Relaxed structures: Al0.375Ga0.625As0.5625Sb0.4375/In0.375Al0.625As on In0.375Al0.625As(001)

Each layer is strained to the substrate's lattice, and an alloy is one quasirandom cell.

Bulk Al0.375Ga0.625As0.5625Sb0.4375, strained in its (001) plane (6 Al, 9 As, 10 Ga and 7 Sb atoms), relaxed in r2SCAN+rVV10:
32
Lattice="8.235 0 0 0 8.235 0 0 0 11.7958" pbc="T T T"
Al 0.109 0.013 0.655
Ga 4.005 0.108 0.743
Ga 4.114 4.02 0.832
Ga 0.007 4.089 0.757
Sb 6.182 0.032 2.186
As 2.031 0.06 2.186
As 2.044 4.071 2.182
As 6.19 4.059 2.18
Al 2.055 6.177 3.456
Ga 6.17 6.053 3.582
Al 2.048 2.076 3.651
Ga 6.182 2.157 3.741
As 0.032 2.106 5.087
As 4.085 2.109 5.104
Sb 0.031 6.146 5.113
Sb 4.079 6.143 5.114
Al 4.123 0.118 6.549
Al 8.233 0.135 6.523
Al 0.107 3.996 6.638
Ga 4.013 4.031 6.667
Sb 2.045 0.035 8.144
As 2.039 4.052 8.141
Sb 6.184 4.067 8.148
Sb 6.194 0.052 8.159
Ga 1.982 6.056 9.566
Ga 2.057 2.151 9.691
Ga 6.283 6.17 9.676
Ga 6.172 2.067 9.803
As 0.032 2.087 11.115
As 4.081 2.095 11.123
As 0.049 6.136 11.11
Sb 4.097 6.151 11.11

A superlattice of the two layers (24 Al, 38 As, 15 Ga, 9 In and 10 Sb atoms), relaxed in r2SCAN:
96
Lattice="8.235 0 0 0 8.235 0 0 0 35.139" pbc="T T T"
Al 0.091 8.215 0.68
Ga 4.047 8.222 0.699
Ga 0.005 4.125 0.758
Ga 4.114 4.135 0.784
As 2.061 0.025 2.149
As 2.055 4.107 2.159
As 6.179 4.103 2.166
Sb 6.179 8.233 2.207
Al 2.056 6.182 3.468
Al 2.072 2.073 3.599
Ga 6.176 6.048 3.625
Ga 6.166 2.168 3.703
As 0.04 2.112 5.036
As 4.084 2.114 5.09
Sb 4.074 6.144 5.129
Sb 0.042 6.15 5.13
Al 4.123 0.127 6.546
Al 0 0.155 6.506
Al 0.111 3.985 6.624
Ga 4.01 4.027 6.668
Sb 2.041 0.041 8.135
Sb 6.2 0.057 8.148
As 2.035 4.051 8.137
Sb 6.189 4.066 8.141
Ga 1.98 6.059 9.564
Ga 2.055 2.152 9.684
Ga 6.287 6.173 9.674
Ga 6.176 2.066 9.797
As 0.035 2.089 11.111
As 4.08 2.093 11.107
As 0.051 6.135 11.121
Sb 4.096 6.153 11.113
Al 0.12 0.023 12.451
Ga 3.999 0.12 12.538
Ga 4.114 4.006 12.622
Ga 0.007 4.078 12.57
As 2.03 0.082 14.001
Sb 6.188 0.055 13.962
As 6.176 4.037 13.984
As 2.058 4.056 13.988
Al 2.077 6.178 15.232
Ga 6.147 6.071 15.324
Al 2.05 2.085 15.51
Ga 6.182 2.137 15.577
Sb 0.016 6.081 16.814
As 0.018 2.159 16.943
Sb 4.092 6.169 16.888
As 4.097 2.071 16.974
Al 4.119 0.067 18.432
Al 4.097 4.052 18.441
In 8.227 0.038 18.472
Al 0.013 4.065 18.467
As 2.064 4.182 19.84
As 6.164 4.187 19.805
As 2.178 8.158 19.926
As 6.051 8.163 19.931
Al 2.095 6.143 21.34
Al 6.136 6.137 21.329
In 2.097 2.08 21.397
In 6.133 2.095 21.387
As 8.23 6.17 22.666
As 4.118 6.056 22.794
As 8.23 2.051 22.896
As 4.118 2.158 23.018
Al 4.115 4.159 24.384
In 8.233 4.169 24.381
In 4.117 8.175 24.383
In 8.231 8.171 24.381
As 2.166 4.138 25.877
As 6.065 4.138 25.876
As 2.057 8.223 25.991
As 6.173 8.224 25.991
Al 2.09 2.095 27.295
Al 6.142 2.094 27.292
Al 2.091 6.148 27.294
Al 6.14 6.15 27.29
As 8.231 2.173 28.629
As 8.23 6.06 28.575
As 4.118 2.06 28.75
As 4.118 6.178 28.703
Al 4.124 4.151 30.107
Al 8.225 4.153 30.093
In 0 8.203 30.075
Al 4.116 8.204 30.118
As 2.054 4.231 31.45
As 6.178 4.225 31.49
As 2.148 8.133 31.573
As 6.086 8.129 31.573
In 2.069 2.106 32.967
In 6.162 2.079 32.999
Al 2.074 6.137 33.007
Al 6.162 6.156 33.032
As 4.104 6.144 34.443
As 0.015 6.154 34.417
As 0.013 2.071 34.548
As 4.102 2.088 34.572
